Relaxed structures from a DFT study of these cases:
- (cyclopentadienyl)tris(dimethylamido)hafnium adsorbed on a full inhibitor layer of butylamine (bound by BuNH2 → C4H10N* + ½ H2; 6.1 per nm²) on bare W(110)
- the reaction HfCp(NMe2)3 → C11H22HfN3* + H* (by C-H scission; HfCp(NMe2)3 = (cyclopentadienyl)tris(dimethylamido)hafnium) at a full inhibitor layer of butylamine (bound by BuNH2 → C4H10N* + ½ H2; 6.1 per nm²) on bare W(110)
- the reaction HfCp(NMe2)3 → Hf(C5H5)(NMe2)2* + NMe2* (HfCp(NMe2)3 = (cyclopentadienyl)tris(dimethylamido)hafnium) at a full inhibitor layer of butylamine (bound by BuNH2 → C4H10N* + ½ H2; 6.1 per nm²) on bare W(110)
- the reaction [C4H9N]H* + HfCp(NMe2)3 → [C4H9N]Hf(C5H5)(NMe2)2* + HNMe2 (HfCp(NMe2)3 = (cyclopentadienyl)tris(dimethylamido)hafnium) at a full inhibitor layer of butylamine (bound by BuNH2 → C4H10N* + ½ H2; 6.1 per nm²) on bare W(110)
- (cyclopentadienyl)tris(dimethylamido)hafnium adsorbed on a full inhibitor layer of butylamine (bound by BuNH2 → C4H10N* + ½ H2; 6.1 per nm²), less one molecule per cell, on bare W(110)
- the reaction HfCp(NMe2)3 → C11H22HfN3* + H* (by C-H scission; HfCp(NMe2)3 = (cyclopentadienyl)tris(dimethylamido)hafnium) at a full inhibitor layer of butylamine (bound by BuNH2 → C4H10N* + ½ H2; 6.1 per nm²), less one molecule per cell, on bare W(110)
- the reaction HfCp(NMe2)3 → Hf(C5H5)(NMe2)2* + NMe2* (HfCp(NMe2)3 = (cyclopentadienyl)tris(dimethylamido)hafnium) at a full inhibitor layer of butylamine (bound by BuNH2 → C4H10N* + ½ H2; 6.1 per nm²), less one molecule per cell, on bare W(110)
- the reaction [C4H10N]* + HfCp(NMe2)3 → NMe2* + [C4H10N]Hf(C5H5)(NMe2)2 (HfCp(NMe2)3 = (cyclopentadienyl)tris(dimethylamido)hafnium) at a full inhibitor layer of butylamine (bound by BuNH2 → C4H10N* + ½ H2; 6.1 per nm²), less one molecule per cell, on bare W(110)

They can include metastable forms and reference structures, such as a clean host or a free molecule. Learned potentials proposed many of the starting structures, and made any amorphous part.

A slab (C47H113HfN12W84), relaxed in r2SCAN+rVV10 with the first 42 atoms held:
257
Lattice="12.9382 0 0 -5.9863 11.47 0 0 0 35" pbc="T T F"
W 3.862 0.273 6
W 11.586 0.819 6
W 6.373 1.365 6
W 1.159 1.912 6
W 8.883 2.458 6
W 3.669 3.004 6
W -1.545 3.55 6
W 6.179 4.096 6
W 0.965 4.643 6
W 8.69 5.189 6
W 3.476 5.735 6
W -1.738 6.281 6
W 5.986 6.827 6
W 0.772 7.374 6
W 8.497 7.92 6
W 3.283 8.466 6
W -1.931 9.012 6
W 5.793 9.558 6
W 0.579 10.104 6
W -4.635 10.651 6
W 3.09 11.197 6
W 0 0 8.235
W 7.724 0.546 8.235
W 2.51 1.092 8.235
W 10.235 1.639 8.235
W 5.021 2.185 8.235
W -0.193 2.731 8.235
W 7.531 3.277 8.235
W 2.317 3.823 8.235
W 10.042 4.37 8.235
W 4.828 4.916 8.235
W -0.386 5.462 8.235
W 7.338 6.008 8.235
W 2.124 6.554 8.235
W -3.09 7.101 8.235
W 4.635 7.647 8.235
W -0.579 8.193 8.235
W 7.145 8.739 8.235
W 1.931 9.285 8.235
W -3.283 9.832 8.235
W 4.441 10.378 8.235
W -0.772 10.924 8.235
W 0.767 7.369 10.44
W 3.862 0.272 10.486
W 11.589 0.819 10.471
W 6.37 1.371 10.476
W 1.168 1.922 10.467
W 8.881 2.46 10.482
W 3.674 3.015 10.486
W -1.558 3.535 10.461
W 6.177 4.102 10.49
W 0.97 4.643 10.472
W 8.682 5.185 10.483
W 3.485 5.741 10.488
W -1.749 6.272 10.475
W 5.992 6.839 10.503
W 8.494 7.914 10.491
W 3.289 8.466 10.472
W -1.94 9.007 10.478
W 5.798 9.541 10.459
W 0.567 10.097 10.459
W -4.634 10.649 10.475
W 3.101 11.21 10.452
W -0.38 5.446 12.53
W 1.907 9.267 12.518
W 0.058 0.05 12.556
W 7.673 0.538 12.636
W 2.563 1.06 12.677
W 10.284 1.581 12.671
W 5.012 2.251 12.675
W -0.175 2.694 12.69
W 7.558 3.194 12.669
W 2.294 3.918 12.672
W 10.049 4.318 12.683
W 4.853 4.872 12.691
W 7.339 6.07 12.68
W 2.124 6.549 12.695
W -3.082 7.008 12.666
W 4.595 7.764 12.683
W -0.585 8.178 12.679
W 7.141 8.746 12.726
W -3.289 9.884 12.677
W 4.404 10.392 12.674
W -0.767 10.834 12.66
N 10.197 0.21 14.414
N 3.829 1.614 14.422
N 1.011 3.277 14.377
N 8.915 3.557 14.402
N 6.144 5.434 14.414
N 3.298 7.159 14.391
N -1.713 7.454 14.391
N -4.482 9.247 14.415
N 0.616 11.282 14.379
H 9.158 2.624 14.736
H -1.464 6.525 14.725
H 0.838 10.344 14.712
H 4.109 0.706 14.791
H 1.343 2.405 14.784
H 6.428 4.528 14.787
H 3.618 6.287 14.808
H -4.186 8.349 14.795
H 3.297 11.46 14.803
H 0.052 5.004 15.073
H 2.351 8.902 15.071
H 11.986 0.889 15.237
H 3.265 3.463 15.243
H 5.614 7.298 15.222
H -5.173 11.06 15.2
H 6.153 1.636 15.302
H 8.571 5.408 15.313
H -2.159 9.274 15.338
C 11.166 0.223 15.525
C 0.586 4.132 15.488
C 2.903 8.044 15.494
C -4.629 10.173 15.547
C 6.629 0.689 15.559
C 3.74 2.534 15.572
C 8.988 4.435 15.584
C 6.074 6.362 15.557
C -1.665 8.331 15.575
H 5.599 10.688 15.638
H 7.668 0.952 15.815
H 10.043 4.625 15.838
H -0.618 8.591 15.799
H 4.75 2.833 15.89
H 7.091 6.644 15.867
H -3.642 10.549 15.858
H -1.251 3.151 15.987
H 1.462 4.548 16.004
H 3.795 8.477 15.968
H 1.077 7.079 16.071
H 2.001 1.647 16.502
C -0.303 3.395 16.483
H 4.323 5.514 16.502
C 2.044 7.325 16.53
H 6.609 9.242 16.488
H 7.253 3.614 16.569
H -3.293 7.348 16.587
H -1.026 11.225 16.553
H 9.977 1.57 16.691
H 0.163 2.434 16.734
C 5.997 0.037 16.774
C 10.566 0.66 16.848
C 3.017 1.951 16.779
C 8.297 3.852 16.807
C 5.343 5.809 16.772
H 2.514 6.364 16.77
C -2.263 7.661 16.798
C 7.623 9.56 16.759
H -1.712 6.731 16.983
H 0.529 10.562 16.972
H 2.798 10.904 16.998
H 3.512 1.028 17.1
H 8.755 2.89 17.065
H 5.825 4.886 17.114
H 8.149 8.647 17.06
H 11.374 0.949 17.524
H -1.049 5.116 17.52
H 4.271 10.115 17.502
C 3.735 11.07 17.543
H 2.46 3.84 17.644
H 4.809 7.723 17.581
H 1.329 9.038 17.622
H -5.856 11.447 17.621
H 5.523 1.842 17.838
C -0.543 4.178 17.767
H 7.855 5.707 17.795
C 1.84 8.094 17.83
C 5.318 6.814 17.917
H -2.788 9.438 17.889
C -5.356 10.527 17.936
C 6.073 0.913 18.014
C 2.97 2.922 17.953
C 8.379 4.773 18.016
C -2.208 8.524 18.05
H 7.113 1.212 18.173
H 3.99 3.23 18.215
H 0.421 4.466 18.199
H 9.424 5.054 18.18
H 6.343 7.124 18.15
H -1.177 8.854 18.214
H -4.336 10.827 18.201
H 2.813 8.368 18.251
H 10.609 3.126 18.413
H 0.076 7.004 18.463
C -1.362 3.432 18.811
H 1.279 1.984 18.922
H 3.648 5.9 18.941
C 1.044 7.309 18.863
H 5.89 9.581 18.915
C 3.441 11.423 18.995
H 8.968 0.94 19.079
H -0.849 2.527 19.147
H 6.785 3.805 19.129
H -1.481 11.368 19.11
C 2.281 2.338 19.178
C 4.647 6.279 19.17
H 1.572 6.399 19.161
H -3.757 7.477 19.15
C 6.888 9.949 19.163
C 5.54 0.221 19.258
C 7.815 4.143 19.282
C -2.717 7.79 19.283
H -2.129 6.887 19.469
H 2.768 10.7 19.463
H 0.141 10.798 19.492
H 2.838 1.487 19.58
H 8.402 3.27 19.579
H 5.216 5.453 19.602
H 7.455 9.112 19.577
H 4.365 11.45 19.578
H -1.546 4.051 19.693
H 0.863 7.898 19.766
H 4.544 7.049 19.938
H 2.187 3.07 19.983
H 6.776 10.695 19.953
H 5.562 0.878 20.13
H 7.817 4.845 20.119
H -2.665 8.413 20.178
H 4.595 3.377 20.664
H -2.802 10.639 20.83
H 0.132 1.321 21.058
H 2.798 5.159 21.053
H -4.425 11.133 21.311
H 0.322 3.929 21.579
C -3.461 10.807 21.695
C 4.643 3.308 21.763
C 0.123 1.766 22.042
H 4.976 2.299 22.014
H 5.419 4.013 22.1
C 2.978 4.972 22.124
H -3.602 9.826 22.179
C 0.219 3.146 22.316
H -0.901 11.159 22.255
N 3.362 3.602 22.379
H 3.771 5.668 22.434
N 3.088 0.306 22.608
H 2.073 5.239 22.67
C -1.611 11.294 23.085
C 0.025 1.076 23.275
Hf 2.344 2.092 23.302
H 12.89 0.006 23.4
H -1.711 10.317 23.583
C 0.187 3.316 23.719
H 4.816 0.521 23.799
C 0.063 2.035 24.313
H 0.257 4.254 24.251
H 4.249 3.983 24.999
N 3.228 2.164 25.137
H 0.016 1.831 25.372
H 2.359 0.308 25.615
C 4.032 3.207 25.733
C 2.945 1.105 26.083
H 4.989 2.808 26.106
H 3.872 0.647 26.459
H 3.527 3.676 26.592
H 2.383 1.466 26.959

A slab (C47H113HfN12W84), relaxed in r2SCAN+rVV10 with the first 42 atoms held:
257
Lattice="12.9382 0 0 -5.9863 11.47 0 0 0 35" pbc="T T F"
W 3.862 0.273 6
W 11.586 0.819 6
W 6.373 1.365 6
W 1.159 1.912 6
W 8.883 2.458 6
W 3.669 3.004 6
W -1.545 3.55 6
W 6.179 4.096 6
W 0.965 4.643 6
W 8.69 5.189 6
W 3.476 5.735 6
W -1.738 6.281 6
W 5.986 6.827 6
W 0.772 7.374 6
W 8.497 7.92 6
W 3.283 8.466 6
W -1.931 9.012 6
W 5.793 9.558 6
W 0.579 10.104 6
W -4.635 10.651 6
W 3.09 11.197 6
W 0 0 8.235
W 7.724 0.546 8.235
W 2.51 1.092 8.235
W 10.235 1.639 8.235
W 5.021 2.185 8.235
W -0.193 2.731 8.235
W 7.531 3.277 8.235
W 2.317 3.823 8.235
W 10.042 4.37 8.235
W 4.828 4.916 8.235
W -0.386 5.462 8.235
W 7.338 6.008 8.235
W 2.124 6.554 8.235
W -3.09 7.101 8.235
W 4.635 7.647 8.235
W -0.579 8.193 8.235
W 7.145 8.739 8.235
W 1.931 9.285 8.235
W -3.283 9.832 8.235
W 4.441 10.378 8.235
W -0.772 10.924 8.235
W 0.767 7.369 10.439
W 3.862 0.272 10.486
W 11.589 0.819 10.471
W 6.37 1.371 10.476
W 1.168 1.922 10.467
W 8.881 2.46 10.483
W 3.674 3.015 10.487
W -1.557 3.536 10.46
W 6.176 4.102 10.489
W 0.971 4.643 10.472
W 8.682 5.185 10.483
W 3.485 5.741 10.488
W -1.749 6.272 10.475
W 5.992 6.839 10.503
W 8.494 7.914 10.491
W 3.289 8.466 10.472
W -1.941 9.007 10.478
W 5.798 9.541 10.458
W 0.566 10.098 10.459
W -4.634 10.649 10.476
W 3.101 11.209 10.451
W -0.38 5.446 12.529
W 1.908 9.268 12.518
W 0.058 0.049 12.556
W 7.674 0.538 12.636
W 2.561 1.059 12.677
W 10.283 1.581 12.67
W 5.012 2.251 12.675
W -0.176 2.695 12.69
W 7.558 3.194 12.669
W 2.294 3.917 12.672
W 10.05 4.319 12.683
W 4.852 4.871 12.691
W 7.339 6.07 12.68
W 2.123 6.549 12.696
W -3.082 7.009 12.666
W 4.595 7.763 12.683
W -0.584 8.18 12.679
W 7.14 8.744 12.726
W -3.29 9.884 12.679
W 4.405 10.391 12.674
W -0.767 10.834 12.661
N 10.199 0.21 14.413
N 3.832 1.607 14.419
N 1.011 3.276 14.377
N 8.917 3.556 14.401
N 6.146 5.427 14.412
N 3.297 7.16 14.391
N -1.711 7.456 14.39
N -4.483 9.24 14.416
N 0.618 11.282 14.379
H 9.16 2.623 14.736
H -1.461 6.527 14.725
H 0.839 10.344 14.712
H 4.114 0.698 14.784
H 1.343 2.404 14.783
H 6.431 4.52 14.78
H 3.617 6.287 14.808
H -4.185 8.341 14.791
H 3.301 11.459 14.805
H 0.053 5.003 15.075
H 2.349 8.901 15.073
H 11.989 0.895 15.23
H 3.259 3.449 15.248
H 5.605 7.283 15.231
H -5.181 11.046 15.213
H 6.156 1.635 15.303
H 8.569 5.405 15.314
H -2.165 9.273 15.339
C 11.172 0.227 15.521
C 0.59 4.133 15.489
C 2.904 8.045 15.494
C 6.636 0.69 15.558
C 3.738 2.521 15.573
C 8.99 4.434 15.584
C 6.067 6.347 15.561
C -1.663 8.333 15.574
C -4.637 10.157 15.555
H 5.608 10.694 15.634
H 7.676 0.957 15.806
H 10.044 4.628 15.835
H -0.617 8.601 15.794
H 4.746 2.822 15.894
H 7.082 6.63 15.878
H -3.652 10.532 15.874
H -1.242 3.145 15.994
H 1.468 4.55 16.001
H 3.796 8.481 15.966
H 1.084 7.073 16.078
H 2.004 1.614 16.491
C -0.295 3.396 16.488
H 4.318 5.477 16.488
C 2.049 7.326 16.535
H 6.598 9.214 16.48
H 7.261 3.602 16.569
H -3.279 7.334 16.588
H -1.007 11.219 16.565
H 9.974 1.564 16.687
H 0.176 2.438 16.743
C 6.015 0.039 16.779
C 10.574 0.663 16.845
C 3.016 1.925 16.774
C 8.303 3.847 16.807
C 5.334 5.779 16.768
H 2.526 6.369 16.778
C -2.252 7.657 16.798
C 7.61 9.53 16.758
H -1.691 6.733 16.979
H 8.138 8.614 17.048
H 0.555 10.569 16.977
H 2.822 10.89 17.013
H 3.517 1.005 17.092
H 8.769 2.889 17.064
H 5.822 4.859 17.106
H 11.383 0.967 17.515
H -1.049 5.117 17.515
H 4.308 10.117 17.504
C 3.761 11.065 17.549
H 2.438 3.803 17.65
H 4.77 7.679 17.588
H 1.326 9.04 17.617
H -5.893 11.394 17.656
H 5.532 1.843 17.84
C -0.539 4.184 17.768
H 7.847 5.697 17.8
C 1.842 8.1 17.83
C 5.292 6.776 17.918
H -2.797 9.422 17.9
C 6.093 0.92 18.015
C 2.956 2.888 17.954
C 8.381 4.767 18.017
C -5.374 10.477 17.951
C -2.203 8.515 18.053
H 7.131 1.23 18.163
H 3.972 3.204 18.221
H 0.422 4.479 18.2
H 9.424 5.057 18.178
H 6.312 7.099 18.154
H 2.814 8.382 18.249
H -1.176 8.857 18.216
H -4.356 10.791 18.21
H 10.618 3.122 18.413
H 0.085 7.003 18.469
C -1.358 3.44 18.814
H 1.269 1.93 18.908
H 3.638 5.825 18.937
C 1.05 7.318 18.869
H 5.891 9.506 18.937
C 3.477 11.416 19.004
H 8.98 0.921 19.092
H 6.8 3.784 19.137
H -3.734 7.437 19.148
H -1.44 11.359 19.123
C 2.269 2.288 19.171
H -0.839 2.544 19.164
C 4.629 6.222 19.168
H 1.584 6.415 19.175
C 6.893 9.867 19.174
C 5.576 0.226 19.265
C 7.828 4.13 19.284
C -2.7 7.766 19.283
H -2.097 6.871 19.463
H 2.828 10.678 19.482
H 0.191 10.813 19.5
H 2.83 1.436 19.565
H 8.424 3.261 19.576
H 5.214 5.406 19.597
H 7.469 9.019 19.554
H 4.408 11.466 19.575
H -1.554 4.066 19.688
H 0.863 7.913 19.766
H 4.51 6.987 19.94
H 2.167 3.011 19.983
H 6.797 10.59 19.987
H 5.593 0.888 20.134
H 7.829 4.83 20.123
H -2.657 8.384 20.181
H 4.549 3.387 20.689
H -2.661 10.585 20.862
H 0.187 1.171 20.985
H 2.701 5.101 21.046
H -4.32 11.013 21.284
H 0.238 3.778 21.542
C -3.357 10.731 21.703
C 4.578 3.308 21.787
C 0.124 1.602 21.973
H 4.938 2.307 22.034
H 5.324 4.033 22.146
C 2.851 4.912 22.121
H -3.472 9.749 22.191
C 0.15 2.982 22.266
H -0.828 11.208 22.326
N 3.276 3.555 22.38
H 3.607 5.635 22.464
N 3.125 0.258 22.625
H 1.918 5.141 22.638
C -1.566 11.307 23.137
C 0.019 0.894 23.194
Hf 2.291 2.015 23.289
H 6.942 11.29 23.304
H -1.633 10.324 23.629
C 0.067 3.133 23.669
H 4.807 0.552 23.864
C -0.017 1.84 24.244
H 0.076 4.066 24.214
H 4.083 3.983 25.015
N 3.121 2.131 25.147
H -0.087 1.62 25.299
H 2.307 0.25 25.625
C 3.879 3.203 25.75
C 2.86 1.069 26.096
H 4.843 2.84 26.14
H 3.796 0.644 26.489
H 3.345 3.66 26.598
H 2.273 1.418 26.961

A slab (C43H103HfN11W84), relaxed in r2SCAN+rVV10 with the first 42 atoms held:
242
Lattice="12.9382 0 0 -5.9863 11.47 0 0 0 32.5" pbc="T T F"
W 3.862 0.273 6
W 11.586 0.819 6
W 6.373 1.365 6
W 1.159 1.912 6
W 8.883 2.458 6
W 3.669 3.004 6
W -1.545 3.55 6
W 6.179 4.096 6
W 0.965 4.643 6
W 8.69 5.189 6
W 3.476 5.735 6
W -1.738 6.281 6
W 5.986 6.827 6
W 0.772 7.374 6
W 8.497 7.92 6
W 3.283 8.466 6
W -1.931 9.012 6
W 5.793 9.558 6
W 0.579 10.104 6
W -4.635 10.651 6
W 3.09 11.197 6
W 0 0 8.235
W 7.724 0.546 8.235
W 2.51 1.092 8.235
W 10.235 1.639 8.235
W 5.021 2.185 8.235
W -0.193 2.731 8.235
W 7.531 3.277 8.235
W 2.317 3.823 8.235
W 10.042 4.37 8.235
W 4.828 4.916 8.235
W -0.386 5.462 8.235
W 7.338 6.008 8.235
W 2.124 6.554 8.235
W -3.09 7.101 8.235
W 4.635 7.647 8.235
W -0.579 8.193 8.235
W 7.145 8.739 8.235
W 1.931 9.285 8.235
W -3.283 9.832 8.235
W 4.441 10.378 8.235
W -0.772 10.924 8.235
W 0.768 7.368 10.448
W 3.855 0.258 10.46
W 11.588 0.823 10.476
W 6.374 1.368 10.472
W 1.167 1.925 10.461
W 8.885 2.46 10.487
W 3.684 3.027 10.463
W -1.549 3.539 10.464
W 6.185 4.112 10.48
W 0.974 4.638 10.479
W 8.69 5.189 10.48
W 3.482 5.74 10.496
W -1.743 6.273 10.483
W 5.989 6.837 10.502
W 8.494 7.914 10.492
W 3.283 8.466 10.475
W -1.939 9.007 10.492
W 5.788 9.539 10.457
W 0.567 10.102 10.466
W -4.645 10.634 10.47
W 3.096 11.207 10.458
W -0.358 5.434 12.549
W 1.881 9.283 12.537
W 0.031 0.029 12.559
W 2.543 1.056 12.558
W 5.027 2.228 12.58
W 7.634 0.554 12.669
W 10.286 1.597 12.669
W -0.144 2.697 12.723
W 7.597 3.233 12.656
W 2.355 3.856 12.712
W 10.07 4.324 12.688
W 4.868 4.862 12.697
W 7.34 6.072 12.686
W 2.117 6.527 12.69
W -3.071 7.012 12.672
W 4.582 7.767 12.682
W -0.587 8.203 12.686
W 7.119 8.733 12.72
W -3.321 9.889 12.693
W 4.4 10.403 12.676
W -0.812 10.89 12.705
N 6.378 0.074 14.422
N 10.133 0.241 14.394
N 1.17 3.15 14.415
N 8.915 3.602 14.418
N 6.151 5.385 14.403
N 3.257 7.206 14.378
N -1.725 7.499 14.405
N -4.539 9.237 14.408
H 9.195 0.017 14.72
H 6.456 4.477 14.75
H 5.628 2.003 14.792
H 1.492 2.255 14.784
H 9.147 2.675 14.772
H 3.554 6.349 14.839
H -1.445 6.583 14.755
H -4.231 8.344 14.791
H 2.321 9 14.96
H 0.644 10.711 14.952
H 0.478 4.947 15.223
H -5.342 11.008 15.18
H 11.892 0.86 15.332
H 8.651 5.502 15.257
H 5.515 7.178 15.286
H -2.235 9.326 15.309
C 5.952 1.11 15.37
C 2.834 8.138 15.431
C -4.804 10.125 15.547
C 11.003 0.274 15.581
C 0.895 3.996 15.583
C 9.03 4.523 15.568
C 5.954 6.226 15.595
C -1.726 8.398 15.575
H 4.044 0.221 15.7
H 10.096 4.677 15.804
H -0.692 8.688 15.818
H 5.338 10.724 15.812
H 3.716 8.568 15.932
H 6.81 1.478 15.955
H 6.93 6.481 16.028
H 0.98 7.2 15.952
H -3.858 10.509 15.959
H -1.015 3.164 16.064
H 1.84 4.246 16.093
H 3.864 2.618 16.211
H 4.131 5.26 16.24
C 4.82 0.711 16.301
H 6.376 9.123 16.264
C 1.915 7.483 16.454
H 2.382 11.379 16.503
H 9.961 1.866 16.553
C -0.056 3.336 16.57
H 7.271 3.836 16.605
H -3.364 7.417 16.57
C 5.108 5.539 16.658
C 7.346 9.449 16.659
C 10.298 0.855 16.794
H 0.335 2.346 16.844
C 8.324 4.034 16.824
H 2.373 6.545 16.787
C -2.345 7.748 16.8
H 5.568 4.585 16.93
C 4.242 1.941 16.989
H -1.789 6.829 17.03
H 7.862 8.533 16.973
H -0.813 11.451 17.045
H 8.742 3.072 17.132
C 3.155 11.461 17.278
H 1.079 9.252 17.362
H 3.538 10.447 17.42
H 2.316 1.091 17.497
H 5.048 2.484 17.499
H -0.654 5.15 17.538
H 6.779 11.325 17.537
H 11.018 0.965 17.611
H 7.977 5.958 17.724
H 4.445 7.32 17.67
C 1.634 8.356 17.671
C -0.253 4.172 17.826
H -2.96 9.535 17.828
C 4.925 6.368 17.919
C 7.167 10.356 17.868
C 3.139 1.622 17.985
C 8.456 5.009 17.986
C -2.34 8.654 18.025
H 9.514 5.244 18.136
H 2.582 8.719 18.082
H -1.326 9.034 18.182
H 0.724 4.374 18.284
H 5.905 6.628 18.332
H -4.791 10.568 18.303
H 8.002 1.442 18.43
H 2.733 2.532 18.438
H 10.774 3.34 18.429
H -0.051 7.19 18.391
H 5.267 9.543 18.522
C 8.497 0.477 18.568
H 3.132 5.337 18.563
H 3.51 0.992 18.799
C 0.875 7.624 18.77
C -1.176 3.528 18.852
C 6.254 9.768 18.934
H 1.755 11.243 18.924
C 4.104 5.634 18.969
H 6.814 4.193 19.141
H -0.782 2.564 19.188
H 1.474 6.807 19.176
H -3.876 7.657 19.196
C 7.862 4.472 19.279
H 4.603 4.719 19.3
C -2.823 7.939 19.281
H 6.665 8.834 19.327
H 9.244 0.597 19.359
H -2.25 7.022 19.449
H 5.721 1.878 19.588
H 8.396 3.579 19.616
H 0.618 8.293 19.596
H -1.303 4.162 19.733
H 3.923 6.255 19.849
H 6.128 10.451 19.776
H -0.708 10.915 19.773
H 0.983 1.297 19.906
H 7.907 5.21 20.083
H -3.452 10.609 20.088
H -2.717 8.559 20.172
C 5.676 1.937 20.687
H 2.107 4.793 20.657
C 1.149 0.72 20.804
H 1.044 3.391 20.797
C -4.019 11.044 20.896
C -0.686 11.067 20.867
H 5.316 2.932 20.953
H 6.711 1.838 21.053
N 4.818 0.908 21.24
H 0.357 10.921 21.187
H -1.282 10.277 21.327
C 1.692 4.06 21.362
N 2.741 3.334 22.044
H 4.109 4.953 22.025
C 0.607 0.976 22.087
H 1.064 4.624 22.071
C -4.043 10.593 22.235
Hf 3.122 1.338 22.297
H -0.048 1.793 22.348
H -3.507 9.744 22.635
C 3.617 4.27 22.734
C -4.888 11.461 22.972
H 4.395 3.742 23.29
H 3.056 4.892 23.448
H 5.714 0.396 23.844
H -5.103 11.387 24.027
N 3.855 1.285 24.203
C 5.094 0.717 24.682
H 2.106 2.206 24.921
H 5.67 1.449 25.27
C 3.026 1.746 25.296
H -1.062 11.318 25.337
H 3.545 2.504 25.901
H 2.739 0.928 25.977
